Relaxed point defects in Hf2N4Li2Mg (Pm)

Each is one defect in a periodic cell, named by the atoms that it adds and removes. Nearby atoms may have rearranged, and its site needn't be the most stable one. Unless it was free, the lattice is the bulk crystal's, which may come from another functional.

One N vacancy (Hf16Li16Mg8N31, net moment 1 μB), relaxed in r2SCAN:
71
Lattice="-5.6845 -6.4427 5.3414 5.6845 -6.4427 -5.3414 5.8248 6.4427 5.5456" pbc="T T T"
Mg 3.668 -6.443 -3.169
Li 7.001 -3.207 -2.276
Li 5.075 -4.835 -1.939
N 3.972 -3.218 -1.156
N 3.98 -6.443 -1.145
N 6.703 -4.817 -0.939
N 6.737 -1.607 -0.936
Hf 2.91 -8.068 -0.102
Hf 2.91 -4.817 -0.102
Hf 2.879 -1.597 -0.107
Hf 8.64 -1.6 -0.006
Hf 0.148 -9.655 0.204
Hf 0.148 -3.23 0.204
Hf 0.15 0 0.206
Hf 0.222 -6.443 0.284
Hf 5.881 -3.217 0.306
Hf 5.888 0 0.34
N 2.025 0 1.134
N 2.027 -9.669 1.155
N 2.056 -6.443 1.189
N 2.027 -3.217 1.155
N -0.995 -11.275 1.283
N -0.96 -8.051 1.29
N -0.96 -4.835 1.29
N 7.795 -3.24 1.263
N -0.995 -1.611 1.283
N 7.786 0 1.27
N 4.752 -4.818 1.395
N 4.762 -1.605 1.4
Mg -2.006 -6.443 2.136
Mg -1.996 -9.659 2.165
Mg -1.996 -3.227 2.165
Mg 3.766 -6.443 2.272
Mg 3.714 -3.201 2.283
Mg 3.702 0 2.344
Li 1.393 -6.443 3.129
Li 1.316 -3.236 3.065
Li 1.361 0 3.086
Li 7.146 -3.246 3.193
Li 7.104 0 3.209
Li 7.146 3.246 3.193
Li -0.608 -8.031 3.424
Li -0.608 -4.854 3.424
Li -0.609 -1.608 3.402
Li 5.147 -4.814 3.511
Li 5.221 -1.685 3.466
Li 5.221 1.685 3.466
N -1.715 -6.443 4.18
N -1.712 -3.225 4.185
N 4.028 -6.443 4.289
N 4.05 -3.204 4.3
N 4.05 3.204 4.3
N 1.052 -4.835 4.406
N 1.018 -1.626 4.403
N 6.806 -4.832 4.487
N 6.82 -1.602 4.508
N 6.82 1.602 4.508
N 6.806 4.832 4.487
Hf -2.806 -4.846 5.234
Hf 2.956 -4.843 5.336
Hf 2.905 -1.661 5.354
Hf 2.905 1.661 5.354
Hf 0.197 -3.226 5.647
Hf 0.199 0 5.604
N 2.13 0 6.544
N 2.111 -3.203 6.604
N -0.923 -4.838 6.741
N -0.932 -1.625 6.737
Mg -1.971 -3.241 7.624
Li 1.417 0 8.489
Li -0.538 -1.629 8.852
